Relaxed point defects in Nd2Pd2O7 (Fd-3m)

Each is one defect in a periodic cell, named by the atoms that it adds and removes. Nearby atoms may have rearranged, and its site needn't be the most stable one. Unless it was free, the lattice is the bulk crystal's, which may come from another functional.

O in place of one Nd atom (Nd15O57Pd16, charge -2, atomic moments summing to 0.9 μB), loosely relaxed in r2SCAN:
88
Lattice="0 10.392 0 -10.392 0 0 0 0 10.392" pbc="T T T"
Nd -2.5 7.891 0.032
O -1.354 3.91 0.829
O -6.481 9.037 0.829
O -9.338 1.053 1.05
O -6.057 1.252 1.248
O -9.14 4.335 1.248
O -1.895 1.336 1.335
O -3.934 3.448 1.289
O -0.869 6.448 1.308
O -6.944 6.457 1.288
O -3.896 6.494 1.256
O -9.054 8.497 1.337
O -3.944 9.522 1.308
O -6.497 3.895 1.7
O -8.456 1.936 1.93
O -1.432 8.959 1.878
Nd -0.154 2.488 2.487
Nd -7.903 10.239 2.488
Pd -5.246 2.566 2.565
Pd -7.826 5.146 2.565
Nd -2.629 5.186 2.581
Pd -0.022 7.746 2.601
Nd -5.205 7.761 2.58
Pd -2.646 10.37 2.601
O -3.933 1.288 3.437
O -9.104 6.459 3.436
O -1.353 0.824 3.91
O -6.498 1.688 3.893
O -8.703 3.893 3.893
O -4.377 3.872 3.873
O -1.322 3.864 3.864
O -6.52 6.015 3.873
O -1.322 6.897 3.908
O -9.567 9.038 3.91
O -6.529 9.067 3.864
O -3.495 9.07 3.908
O -9.14 1.251 4.328
O -3.915 6.476 4.321
Pd -7.825 2.566 5.144
Nd -2.627 2.583 5.187
Pd -5.219 5.173 5.172
Nd -0.016 5.178 5.176
Nd -7.812 7.762 5.189
Pd -2.612 7.779 5.209
Nd -5.214 10.374 5.175
Pd -0.024 10.368 5.19
O -6.517 3.874 6.021
O -1.318 9.074 6.077
O -0.869 1.309 6.444
O -9.083 9.522 6.445
O -6.944 1.291 6.457
O -3.898 1.259 6.489
O -9.1 3.446 6.457
O -3.912 4.329 6.475
O -9.135 6.493 6.491
O -6.062 6.479 6.475
O -1.741 6.492 6.49
O -3.899 8.651 6.49
O -1.317 3.91 6.903
O -6.482 9.074 6.903
Pd -0.022 2.603 7.742
Pd -7.789 10.37 7.743
Nd -5.2 2.584 7.762
Nd -7.808 5.193 7.76
Pd -2.611 5.211 7.777
Pd -5.181 7.78 7.778
Nd -2.504 0.03 7.888
Nd -10.361 7.888 7.888
O -9.056 1.336 8.483
O -3.901 6.491 8.636
O -1.445 1.877 8.944
O -8.517 8.949 8.946
O -6.481 0.824 9.036
O -9.568 3.911 9.036
O -6.529 3.864 9.067
O -3.496 3.913 9.071
O -1.318 6.074 9.075
O -6.48 6.896 9.07
O -4.318 9.074 9.075
O -1.246 9.146 9.144
O -3.946 1.311 9.515
O -9.081 6.446 9.516
Nd -7.903 2.488 10.232
Pd -2.648 2.603 10.369
Nd -5.214 5.178 10.373
Pd -0.023 5.192 10.367
Pd -7.789 7.744 10.369
Pd -5.2 10.368 10.367

O in place of one Pd atom (Nd16O57Pd15, charge -2), loosely relaxed in r2SCAN:
88
Lattice="0 10.392 0 -10.392 0 0 0 0 10.392" pbc="T T T"
Nd -5.2 5.169 0.047
Pd -5.191 10.39 -0.001
Pd -2.588 2.614 0.05
O -1.307 3.924 0.876
O -6.503 9.096 0.861
O -6.083 1.301 1.242
O -6.978 6.475 1.225
O -9.096 1.315 1.3
O -1.717 1.296 1.304
O -9.132 4.287 1.271
O -3.913 6.491 1.285
O -0.879 6.499 1.321
O -9.136 8.675 1.265
O -3.909 9.547 1.317
O -3.871 3.464 1.413
O -6.52 3.902 1.731
O -1.322 9.108 1.743
Pd -2.608 0.016 2.609
Pd -5.249 2.541 2.593
Nd -0.026 2.609 2.595
Pd -7.851 5.257 2.551
Pd -0.016 7.818 2.596
Nd -7.827 10.344 2.578
Nd -2.576 5.32 2.672
Nd -5.194 7.73 2.698
O -9.178 6.474 3.418
O -3.901 1.313 3.464
O -6.665 6.266 3.738
O -6.566 1.648 3.836
O -1.318 0.857 3.919
O -8.675 3.9 3.88
O -1.348 3.898 3.911
O -1.225 6.963 3.945
O -9.547 9.097 3.898
O -6.496 9.138 3.905
O -3.453 9.155 3.928
O -4.578 3.671 4.105
O -3.785 6.576 4.199
O -9.158 1.3 4.319
O -5.67 4.407 4.736
Nd -5.202 0.025 5.195
Pd -7.806 2.544 5.154
Nd -10.353 5.166 5.195
Nd -7.699 7.732 5.21
Pd -2.593 7.804 5.163
Pd -0.01 10.391 5.211
Nd -2.549 2.64 5.341
O -6.284 3.689 5.806
O -1.301 9.109 6.113
O -6.926 1.322 6.504
O -3.887 1.263 6.511
O -0.834 1.314 6.521
O -8.984 3.469 6.531
O -9.121 6.496 6.487
O -1.744 6.468 6.476
O -3.932 8.641 6.468
O -9.081 9.547 6.491
O -6.208 6.576 6.62
O -3.75 4.152 6.651
O -1.186 3.948 6.976
O -6.471 9.157 6.954
Pd -7.79 0.018 7.793
Pd -10.349 2.616 7.813
Nd -5.063 2.638 7.848
Pd -2.566 5.169 7.834
Nd -7.738 5.328 7.835
Pd -5.237 7.805 7.81
Nd -0.032 7.804 7.764
Nd -2.618 10.335 7.785
O -9.094 1.297 8.679
O -3.924 6.467 8.65
O -6.482 0.857 9.085
O -1.314 1.772 9.087
O -9.53 3.925 9.097
O -6.489 3.901 9.05
O -1.287 6.139 9.114
O -8.661 9.107 9.076
O -4.286 9.108 9.103
O -1.293 9.099 9.115
O -3.43 3.947 9.214
O -6.455 6.965 9.18
O -9.084 6.505 9.518
O -3.88 1.312 9.557
Nd -0.009 0.02 10.388
Nd -7.802 2.614 10.374
Pd -0.013 5.208 10.39
Pd -7.806 7.819 10.387
Nd -2.638 7.797 10.38

O in place of one Pd atom (Nd16O57Pd15, charge -4), loosely relaxed in r2SCAN:
88
Lattice="0 10.392 0 -10.392 0 0 0 0 10.392" pbc="T T T"
Nd -10.382 0.001 0.017
Pd -2.6 2.598 0.006
Pd -0.012 5.193 0.008
Pd -7.786 7.793 0.015
Nd -2.596 7.771 0.027
Pd -5.188 10.378 0.013
Nd -5.231 5.186 0.053
O -1.338 3.913 0.876
O -6.472 9.062 0.876
O -3.942 3.427 1.249
O -9.147 4.235 1.246
O -9.085 1.29 1.306
O -6.12 1.263 1.276
O -1.727 1.289 1.293
O -6.966 6.477 1.289
O -3.885 6.489 1.29
O -0.851 6.474 1.343
O -9.087 8.666 1.304
O -3.902 9.515 1.335
O -6.552 3.832 1.724
O -1.28 9.091 1.732
Pd -5.155 2.531 2.581
Nd -0.012 2.592 2.607
Pd -7.906 5.193 2.552
Pd -10.387 7.798 2.608
Nd -7.766 10.39 2.604
Pd -2.586 10.375 2.597
Nd -2.76 5.16 2.761
Nd -5.158 7.679 2.753
O -3.937 1.179 3.423
O -9.132 6.504 3.458
O -5.544 5.446 3.716
O -4.098 3.615 3.828
O -1.308 0.85 3.918
O -6.476 1.71 3.921
O -8.702 3.886 3.911
O -1.258 3.912 3.913
O -6.762 6.108 3.856
O -1.236 6.958 3.934
O -9.534 9.095 3.915
O -6.487 9.093 3.927
O -3.41 9.136 3.933
O -9.106 1.274 4.277
O -3.74 6.642 4.32
Pd -10.382 0.01 5.217
Nd -5.159 0.009 5.195
Pd -7.815 2.572 5.233
Nd -10.379 5.22 5.195
Pd -2.526 7.842 5.2
Nd -2.602 2.662 5.26
Nd -7.763 7.866 5.329
O -6.59 3.805 6.141
O -1.234 9.142 6.174
O -6.936 1.263 6.488
O -3.885 1.279 6.511
O -0.837 1.309 6.518
O -9.128 3.449 6.484
O -9.108 6.509 6.512
O -1.712 6.491 6.511
O -3.886 8.671 6.51
O -9.07 9.557 6.52
O -3.77 4.239 6.588
O -6.183 6.656 6.568
O -1.225 3.935 6.972
O -6.449 9.18 6.981
Nd -5.18 2.726 7.678
Nd -7.661 5.206 7.675
Pd -7.781 0.019 7.824
Pd -10.38 2.605 7.812
Pd -2.576 5.166 7.829
Pd -5.22 7.819 7.828
Nd -0.019 7.758 7.831
Nd -2.61 10.38 7.816
O -9.098 1.293 8.677
O -3.928 6.464 8.654
O -6.469 0.859 9.091
O -1.288 1.739 9.111
O -9.535 3.918 9.076
O -6.488 3.904 9.108
O -1.291 6.127 9.14
O -6.473 6.94 9.149
O -8.651 9.097 9.107
O -4.261 9.093 9.14
O -1.289 9.1 9.128
O -3.455 3.92 9.153
O -3.897 1.304 9.539
O -9.077 6.484 9.547
Nd -7.785 2.599 10.382

O in place of one Pd atom (Nd16O57Pd15, charge -1, atomic moments summing to 0.9 μB), loosely relaxed in r2SCAN:
88
Lattice="0 10.392 0 -10.392 0 0 0 0 10.392" pbc="T T T"
Pd -2.587 2.617 0.047
Nd -5.205 5.182 0.039
Pd -0.009 5.214 0.001
Pd -7.8 7.813 0.001
O -1.301 3.921 0.879
O -6.496 9.096 0.858
O -6.073 1.291 1.247
O -9.095 1.315 1.304
O -1.716 1.293 1.299
O -9.122 4.308 1.28
O -6.969 6.498 1.278
O -3.911 6.496 1.274
O -0.872 6.498 1.324
O -9.135 8.673 1.265
O -3.894 9.548 1.31
O -3.878 3.466 1.414
O -6.531 3.882 1.72
O -1.32 9.098 1.754
Pd -7.857 5.2 2.544
Pd -2.597 0.022 2.61
Pd -5.255 2.54 2.589
Nd -0.045 2.59 2.599
Pd -0.009 7.812 2.601
Nd -7.834 10.328 2.57
Nd -2.582 5.309 2.66
Nd -5.103 7.823 2.66
O -9.124 6.497 3.425
O -3.899 1.33 3.461
O -6.672 6.184 3.731
O -6.571 1.641 3.829
O -1.316 0.859 3.923
O -8.687 3.881 3.868
O -1.349 3.9 3.912
O -1.227 6.955 3.941
O -9.549 9.095 3.907
O -6.502 9.086 3.902
O -3.45 9.17 3.932
O -4.607 3.711 4.106
O -3.807 6.584 4.179
O -9.154 1.291 4.329
O -5.623 4.466 4.777
Pd -7.81 2.542 5.144
Nd -5.207 0.035 5.193
Nd -10.36 5.182 5.194
Pd -2.597 7.802 5.163
Pd -0.018 10.388 5.215
Nd -2.549 2.639 5.341
Nd -7.739 7.825 5.301
O -6.287 3.715 5.784
O -1.302 9.098 6.114
O -6.932 1.335 6.504
O -3.895 1.26 6.504
O -0.839 1.311 6.524
O -8.984 3.468 6.523
O -9.127 6.498 6.488
O -1.758 6.46 6.472
O -3.941 8.636 6.46
O -9.09 9.549 6.508
O -3.755 4.16 6.646
O -6.226 6.584 6.597
O -1.186 3.946 6.97
O -6.467 9.17 6.958
Pd -7.79 0.023 7.805
Pd -10.353 2.617 7.814
Nd -5.064 2.639 7.849
Pd -2.568 5.161 7.833
Nd -7.746 5.313 7.824
Pd -5.237 7.802 7.805
Nd -0.041 7.784 7.776
Nd -2.621 10.338 7.781
O -3.928 6.46 8.638
O -9.1 1.293 8.681
O -6.478 0.859 9.087
O -1.316 1.774 9.085
O -9.528 3.922 9.102
O -6.492 3.9 9.052
O -1.282 6.125 9.118
O -8.653 9.097 9.079
O -4.286 9.098 9.1
O -1.293 9.101 9.111
O -3.437 3.945 9.215
O -6.459 6.956 9.177
O -9.079 6.501 9.524
O -3.877 1.309 9.554
Nd -0.011 0.018 10.39
Nd -7.802 2.591 10.358
Nd -2.624 7.782 10.364
Pd -5.186 10.387 10.384

O in place of one Pd atom (Nd16O57Pd15, charge -3, atomic moments summing to 0.9 μB), loosely relaxed in r2SCAN:
88
Lattice="0 10.392 0 -10.392 0 0 0 0 10.392" pbc="T T T"
Nd -7.783 2.59 0.001
Pd -10.386 5.195 0.004
Nd -5.206 5.202 0.024
Pd -7.782 7.799 0.023
Nd -10.384 10.387 0.006
O -1.31 3.902 0.861
O -6.477 9.092 0.867
O -3.913 3.44 1.241
O -9.087 1.286 1.307
O -6.104 1.268 1.283
O -1.712 1.291 1.288
O -9.118 4.277 1.272
O -6.92 6.523 1.335
O -3.887 6.498 1.28
O -0.835 6.487 1.322
O -9.084 8.673 1.307
O -3.879 9.541 1.306
O -6.485 3.89 1.732
O -1.286 9.08 1.738
Nd -7.778 0.001 2.615
Pd -2.568 0.005 2.596
Pd -5.139 2.565 2.57
Nd -0.002 2.592 2.61
Pd -7.833 5.193 2.56
Pd -10.369 7.798 2.609
Nd -5.067 7.848 2.641
Nd -2.664 5.206 2.693
O -3.904 1.242 3.43
O -9.059 6.521 3.466
O -4.147 3.758 3.762
O -1.303 0.861 3.909
O -6.47 1.732 3.921
O -8.664 3.888 3.904
O -1.261 3.903 3.906
O -6.56 6.023 3.853
O -1.229 6.945 3.923
O -9.531 9.091 3.916
O -6.486 9.06 3.908
O -3.422 9.172 3.93
O -3.804 6.631 4.19
O -9.108 1.269 4.289
O -5.879 5.068 4.496
Nd -5.19 0.026 5.198
Pd -0.006 0.001 5.203
Nd -2.669 2.703 5.222
Nd -10.366 5.202 5.183
Pd -2.571 7.815 5.157
Pd -7.819 2.567 5.251
Nd -7.75 7.856 5.333
O -1.273 9.104 6.128
O -6.626 3.769 6.233
O -6.955 1.248 6.492
O -3.898 1.283 6.491
O -0.858 1.312 6.493
O -9.147 3.443 6.48
O -9.113 6.501 6.502
O -1.748 6.471 6.469
O -3.916 8.646 6.474
O -9.086 9.546 6.516
O -3.813 4.253 6.577
O -6.202 6.634 6.592
O -1.246 3.919 6.952
O -6.457 9.177 6.977
Nd -5.169 2.704 7.715
Nd -7.703 5.212 7.726
Pd -7.793 0.007 7.826
Pd -0.002 2.595 7.802
Pd -2.585 5.156 7.807
Pd -5.232 7.818 7.822
Nd -0.032 7.76 7.805
Nd -2.609 10.385 7.782
O -3.921 6.471 8.64
O -9.102 1.292 8.675
O -6.482 0.863 9.09
O -1.296 1.726 9.095
O -9.536 3.901 9.084
O -6.489 3.902 9.128
O -3.445 3.918 9.145
O -1.276 6.106 9.116
O -8.657 9.079 9.104
O -4.263 9.105 9.119
O -1.289 9.105 9.103
O -6.466 6.946 9.166
O -3.898 1.311 9.525
O -9.068 6.488 9.549
Pd -5.188 0.001 10.385
Pd -2.591 2.594 10.389
Nd -2.585 7.76 10.363

Nd in place of one O atom (Nd17O55Pd16, charge +1), loosely relaxed in r2SCAN:
88
Lattice="0 10.392 0 -10.392 0 0 0 0 10.392" pbc="T T T"
Pd -7.777 7.814 0.014
O -1.269 3.932 0.84
O -6.522 9.211 0.885
O -3.718 9.649 1.083
O -3.861 3.572 1.237
O -8.962 1.259 1.337
O -1.614 1.344 1.253
O -9.116 4.351 1.282
O -6.948 6.476 1.298
O -3.909 6.538 1.314
O -0.86 6.507 1.255
O -9.152 8.595 1.285
O -6.569 3.867 1.634
O -1.227 9.095 1.736
Nd -5.3 0.206 2.392
Pd -5.178 2.811 2.542
Pd -2.446 0.047 2.55
Nd -10.355 2.639 2.556
Pd -7.82 5.161 2.58
Nd -2.571 5.191 2.579
Pd -0.043 7.718 2.604
Nd -5.317 7.472 2.716
Nd -8.321 10.155 2.836
O -3.717 1.515 3.34
O -9.096 6.464 3.462
O -6.524 1.713 3.775
O -6.522 9.141 3.849
O -3.54 9.196 3.793
O -1.227 0.861 3.894
O -8.652 3.873 3.884
O -1.257 3.884 3.869
O -1.339 6.899 3.883
O -4.172 4.071 4.021
O -6.545 5.968 3.964
O -9.693 8.891 4.098
O -9.153 1.314 4.393
O -3.93 6.553 4.377
Pd -7.777 2.583 5.174
Nd -2.612 2.649 5.189
Nd -10.388 5.187 5.188
Pd -2.619 7.823 5.166
Pd -5.153 5.204 5.269
Nd -7.773 7.714 5.274
Pd -0.043 10.384 5.272
Nd -5.315 10.269 5.519
O -6.448 3.857 6.043
O -1.339 9.106 6.091
O -3.93 8.608 6.437
O -6.948 1.297 6.511
O -3.908 1.281 6.452
O -0.86 1.342 6.482
O -9.045 3.472 6.485
O -9.111 6.482 6.507
O -6.143 6.457 6.532
O -1.745 6.529 6.46
O -9.096 9.526 6.525
O -3.885 4.352 6.555
O -1.262 3.93 6.911
O -6.545 9.024 7.022
Pd -7.82 0.016 7.829
Nd -2.569 0.018 7.8
Pd -10.376 2.617 7.763
Nd -5.165 2.63 7.787
Nd -7.78 5.195 7.793
Pd -2.561 5.21 7.779
Pd -5.154 7.719 7.786
Nd -10.389 7.801 7.803
O -9.117 1.313 8.637
O -3.886 6.432 8.636
O -4.17 8.967 8.917
O -6.569 0.962 9.122
O -1.269 1.758 9.057
O -9.529 3.898 9.09
O -6.477 3.901 9.087
O -3.414 3.92 9.069
O -1.262 6.077 9.059
O -6.449 6.945 9.132
O -8.652 9.105 9.117
O -1.256 9.119 9.106
O -3.86 1.36 9.417
O -9.045 6.504 9.516
Pd -5.177 0.054 10.179
Pd -2.556 2.642 10.346
Nd -7.871 2.659 10.328
Nd -2.613 7.8 10.339
Nd -10.356 0.039 10.351
Pd -10.376 5.225 10.371
Nd -5.165 5.201 10.358

Nd in place of one O atom (Nd17O55Pd16, charge +3, atomic moments summing to 1.8 μB), loosely relaxed in r2SCAN:
88
Lattice="0 10.392 0 -10.392 0 0 0 0 10.392" pbc="T T T"
Pd -7.782 7.813 0.014
O -1.268 3.918 0.821
O -6.478 9.214 0.87
O -3.685 9.678 1.058
O -1.596 1.349 1.248
O -3.876 3.582 1.221
O -8.949 1.267 1.33
O -9.116 4.353 1.274
O -6.964 6.469 1.297
O -3.915 6.543 1.32
O -0.853 6.503 1.262
O -9.135 8.597 1.297
O -6.539 3.888 1.675
O -1.214 9.102 1.74
Nd -5.23 0.129 2.469
Pd -2.417 0.061 2.536
Nd -2.539 5.201 2.547
Nd -10.345 2.635 2.571
Pd -5.154 2.84 2.571
Pd -7.84 5.154 2.584
Pd -0.038 7.725 2.609
Nd -5.339 7.411 2.745
Nd -8.286 10.169 2.818
O -3.685 1.54 3.311
O -9.111 6.452 3.453
O -6.478 1.728 3.773
O -3.539 9.207 3.782
O -1.215 0.858 3.889
O -8.662 3.868 3.888
O -1.279 3.884 3.866
O -1.344 6.91 3.879
O -6.492 9.131 3.858
O -4.225 4.04 3.987
O -6.589 5.948 3.991
O -9.674 8.91 4.079
O -9.135 1.299 4.391
O -3.913 6.508 4.38
Pd -7.782 2.581 5.175
Nd -2.579 2.61 5.198
Nd -0.013 5.188 5.192
Pd -2.623 7.819 5.169
Pd -5.182 5.186 5.262
Nd -7.812 7.724 5.265
Pd -0.039 10.38 5.265
Nd -5.339 10.242 5.579
O -6.476 3.865 6.05
O -1.344 9.108 6.079
O -3.915 1.276 6.448
O -6.964 1.298 6.52
O -0.853 1.334 6.486
O -9.058 3.459 6.473
O -3.876 4.351 6.521
O -9.116 6.483 6.505
O -6.092 6.461 6.527
O -1.754 6.532 6.456
O -3.913 8.606 6.48
O -9.111 9.535 6.537
O -1.272 3.928 6.914
O -6.589 8.996 7.042
Pd -7.84 0.012 7.835
Nd -2.538 0.05 7.789
Pd -10.383 2.627 7.76
Nd -5.166 2.652 7.766
Nd -7.789 5.202 7.786
Pd -2.568 5.213 7.775
Pd -5.181 7.726 7.803
Nd -0.012 7.796 7.8
O -9.116 1.323 8.635
O -3.876 6.467 8.637
O -4.226 9.001 8.949
O -6.539 0.921 9.102
O -1.268 1.777 9.071
O -9.54 3.928 9.061
O -6.484 3.898 9.09
O -3.408 3.922 9.067
O -1.272 6.075 9.061
O -6.476 6.938 9.123
O -8.663 9.101 9.121
O -1.278 9.122 9.105
O -3.876 1.376 9.408
O -9.058 6.515 9.528
Pd -5.155 0.025 10.149
Pd -2.553 2.641 10.348
Nd -7.923 2.689 10.299
Nd -5.166 5.223 10.336
Nd -10.345 0.027 10.354
Pd -10.382 5.228 10.361
Nd -2.578 7.791 10.379

Nd in place of one O atom (Nd17O55Pd16, charge +5), loosely relaxed in r2SCAN:
88
Lattice="0 10.392 0 -10.392 0 0 0 0 10.392" pbc="T T T"
Pd -7.791 7.812 0.009
Nd -2.543 7.777 0.008
O -1.263 3.905 0.81
O -6.46 9.213 0.812
O -3.708 9.662 1.054
O -3.897 3.575 1.22
O -8.925 1.268 1.328
O -1.59 1.344 1.253
O -9.108 4.356 1.266
O -6.968 6.482 1.303
O -3.912 6.538 1.321
O -0.848 6.5 1.265
O -9.134 8.594 1.3
O -6.501 3.927 1.737
O -1.217 9.106 1.748
Nd -5.22 0.117 2.483
Pd -2.419 0.062 2.536
Nd -2.504 5.209 2.524
Nd -10.338 2.635 2.579
Pd -5.14 2.912 2.641
Pd -7.849 5.164 2.591
Pd -0.041 7.726 2.612
Nd -5.32 7.399 2.757
Nd -8.299 10.164 2.822
O -3.707 1.545 3.327
O -9.122 6.448 3.448
O -6.461 1.787 3.774
O -6.476 9.151 3.837
O -3.547 9.21 3.78
O -1.217 0.85 3.883
O -8.668 3.874 3.891
O -1.291 3.879 3.863
O -1.349 6.917 3.882
O -4.247 4.027 3.968
O -6.604 5.954 4.002
O -9.682 8.91 4.079
O -9.133 1.295 4.393
O -3.898 6.474 4.386
Pd -7.791 2.586 5.176
Nd -2.544 2.588 5.213
Nd -0.024 5.186 5.192
Pd -2.625 7.808 5.18
Pd -5.203 5.172 5.259
Nd -7.827 7.736 5.252
Pd -0.041 10.376 5.263
Nd -5.32 10.228 5.592
O -6.499 3.875 6.058
O -1.349 9.107 6.073
O -6.967 1.292 6.506
O -3.913 1.275 6.452
O -0.847 1.332 6.489
O -9.069 3.453 6.469
O -3.873 4.345 6.502
O -9.106 6.487 6.5
O -6.046 6.465 6.522
O -1.756 6.528 6.46
O -3.898 8.601 6.515
O -9.122 9.54 6.54
O -1.278 3.929 6.922
O -6.606 8.984 7.036
Nd -5.163 2.669 7.746
Pd -7.849 0.006 7.824
Nd -2.504 0.073 7.78
Pd -10.385 2.633 7.76
Nd -7.798 5.198 7.791
Pd -2.575 5.213 7.776
Pd -5.202 7.728 7.816
Nd -0.023 7.796 7.801
O -9.108 1.331 8.632
O -3.872 6.486 8.643
O -9.55 3.946 9.043
O -4.248 9.021 8.962
O -6.501 0.859 9.061
O -1.263 1.788 9.085
O -6.485 3.885 9.104
O -3.404 3.917 9.073
O -1.278 6.067 9.061
O -6.498 6.931 9.113
O -8.669 9.098 9.115
O -1.29 9.126 9.109
O -3.897 1.376 9.415
O -9.069 6.52 9.534
Pd -5.14 10.347 10.077
Nd -7.966 2.71 10.278
Nd -5.163 5.243 10.32
Nd -10.337 0.018 10.354
Pd -2.544 2.63 10.36
Pd -10.384 5.229 10.356

Nd in place of one O atom (Nd17O55Pd16, charge +2, atomic moments summing to 0.9 μB), loosely relaxed in r2SCAN:
88
Lattice="0 10.392 0 -10.392 0 0 0 0 10.392" pbc="T T T"
Pd -7.777 7.819 0.019
O -1.268 3.927 0.825
O -6.49 9.226 0.897
O -3.678 9.698 1.052
O -1.596 1.353 1.244
O -3.865 3.582 1.212
O -8.964 1.264 1.333
O -9.113 4.35 1.274
O -6.959 6.472 1.299
O -3.916 6.548 1.321
O -0.859 6.507 1.257
O -9.138 8.598 1.295
O -6.551 3.884 1.647
O -1.215 9.1 1.737
Nd -5.231 0.114 2.484
Pd -2.419 0.063 2.534
Pd -5.162 2.798 2.515
Nd -10.353 2.641 2.565
Pd -7.834 5.153 2.581
Nd -2.558 5.195 2.564
Pd -0.039 7.723 2.605
Nd -5.343 7.416 2.748
Nd -8.284 10.167 2.82
O -3.676 1.546 3.291
O -9.111 6.451 3.458
O -6.49 1.7 3.761
O -3.532 9.201 3.788
O -1.215 0.861 3.89
O -8.656 3.864 3.882
O -1.274 3.883 3.864
O -1.343 6.908 3.879
O -6.513 9.111 3.878
O -4.224 4.038 3.981
O -6.585 5.947 3.991
O -9.675 8.907 4.082
O -9.139 1.301 4.389
O -3.916 6.517 4.381
Pd -7.776 2.577 5.169
Nd -2.604 2.631 5.181
Nd -0.014 5.178 5.185
Pd -2.619 7.819 5.169
Pd -5.174 5.184 5.259
Nd -7.81 7.71 5.278
Pd -0.039 10.383 5.266
Nd -5.343 10.239 5.574
O -6.467 3.859 6.046
O -1.343 9.109 6.082
O -3.917 1.276 6.442
O -6.959 1.297 6.517
O -0.86 1.339 6.482
O -9.051 3.461 6.473
O -3.874 4.353 6.524
O -9.129 6.472 6.515
O -6.116 6.456 6.532
O -1.744 6.53 6.457
O -3.916 8.606 6.471
O -9.111 9.53 6.538
O -1.27 3.927 6.912
O -6.585 8.997 7.043
Pd -7.834 0.015 7.836
Nd -2.559 0.032 7.795
Pd -10.377 2.623 7.761
Nd -5.165 2.65 7.768
Nd -7.784 5.195 7.793
Pd -2.564 5.215 7.774
Pd -5.175 7.729 7.804
Nd -0.013 7.802 7.81
O -9.113 1.322 8.638
O -3.875 6.464 8.635
O -4.226 9.007 8.951
O -6.552 0.95 9.105
O -1.267 1.773 9.063
O -9.528 3.907 9.081
O -6.475 3.902 9.087
O -3.409 3.927 9.062
O -1.27 6.076 9.063
O -6.467 6.942 9.128
O -8.656 9.107 9.125
O -1.273 9.125 9.105
O -3.865 1.384 9.408
O -9.051 6.515 9.526
Pd -5.163 0.082 10.193
Nd -10.352 0.033 10.349
Pd -2.553 2.647 10.342
Nd -7.871 2.664 10.324
Nd -5.165 5.221 10.338
Pd -10.377 5.228 10.366
Nd -2.605 7.81 10.358

Nd in place of one O atom (Nd17O55Pd16, charge +4, atomic moments summing to 0.9 μB), loosely relaxed in r2SCAN:
88
Lattice="0 10.392 0 -10.392 0 0 0 0 10.392" pbc="T T T"
Pd -7.784 7.816 0.014
O -1.265 3.915 0.815
O -6.46 9.223 0.854
O -3.68 9.687 1.047
O -1.59 1.352 1.246
O -3.883 3.583 1.212
O -8.943 1.27 1.327
O -9.109 4.353 1.267
O -6.97 6.471 1.299
O -3.919 6.546 1.323
O -0.853 6.505 1.261
O -9.13 8.597 1.301
O -6.518 3.907 1.705
O -1.208 9.106 1.743
Nd -5.203 0.086 2.51
Pd -2.408 0.066 2.531
Nd -2.522 5.209 2.536
Nd -10.343 2.639 2.575
Pd -5.142 2.854 2.578
Pd -7.846 5.155 2.588
Pd -0.037 7.726 2.609
Nd -5.346 7.388 2.762
Nd -8.277 10.172 2.815
O -3.68 1.549 3.302
O -9.122 6.444 3.45
O -6.461 1.743 3.764
O -3.532 9.205 3.784
O -1.209 0.853 3.883
O -8.666 3.866 3.888
O -1.291 3.882 3.862
O -4.263 4.021 3.949
O -1.347 6.916 3.879
O -6.488 9.124 3.865
O -6.611 5.943 4.008
O -9.671 8.913 4.076
O -9.129 1.294 4.39
O -3.904 6.482 4.381
Pd -7.784 2.582 5.172
Nd -2.566 2.598 5.198
Nd -0.024 5.183 5.189
Pd -2.625 7.812 5.176
Pd -5.196 5.172 5.255
Nd -7.828 7.727 5.261
Pd -0.037 10.379 5.262
Nd -5.346 10.225 5.601
O -6.491 3.871 6.054
O -1.347 9.109 6.073
O -3.92 1.273 6.444
O -6.969 1.298 6.517
O -0.853 1.336 6.483
O -9.062 3.454 6.467
O -3.869 4.347 6.498
O -9.119 6.479 6.508
O -6.067 6.459 6.53
O -1.753 6.531 6.458
O -3.904 8.606 6.507
O -9.122 9.539 6.544
O -1.277 3.928 6.919
O -6.612 8.98 7.046
Pd -7.846 0.009 7.833
Nd -2.522 0.061 7.78
Pd -10.382 2.63 7.759
Nd -5.163 2.668 7.751
Nd -7.795 5.195 7.793
Pd -2.571 5.217 7.773
Pd -5.197 7.733 7.816
Nd -0.023 7.799 7.805
O -9.109 1.33 8.635
O -3.869 6.49 8.641
O -4.263 9.039 8.968
O -6.518 0.892 9.082
O -1.265 1.783 9.075
O -9.542 3.931 9.058
O -6.48 3.892 9.097
O -3.406 3.923 9.066
O -1.276 6.07 9.062
O -6.491 6.935 9.118
O -8.666 9.102 9.122
O -1.29 9.127 9.107
O -3.883 1.384 9.406
O -9.062 6.521 9.533
Pd -5.142 0.018 10.134
Nd -7.925 2.694 10.295
Nd -5.163 5.238 10.322
Nd -10.343 0.023 10.351
Pd -2.546 2.639 10.35
Pd -10.381 5.229 10.359
Nd -2.565 7.791 10.391
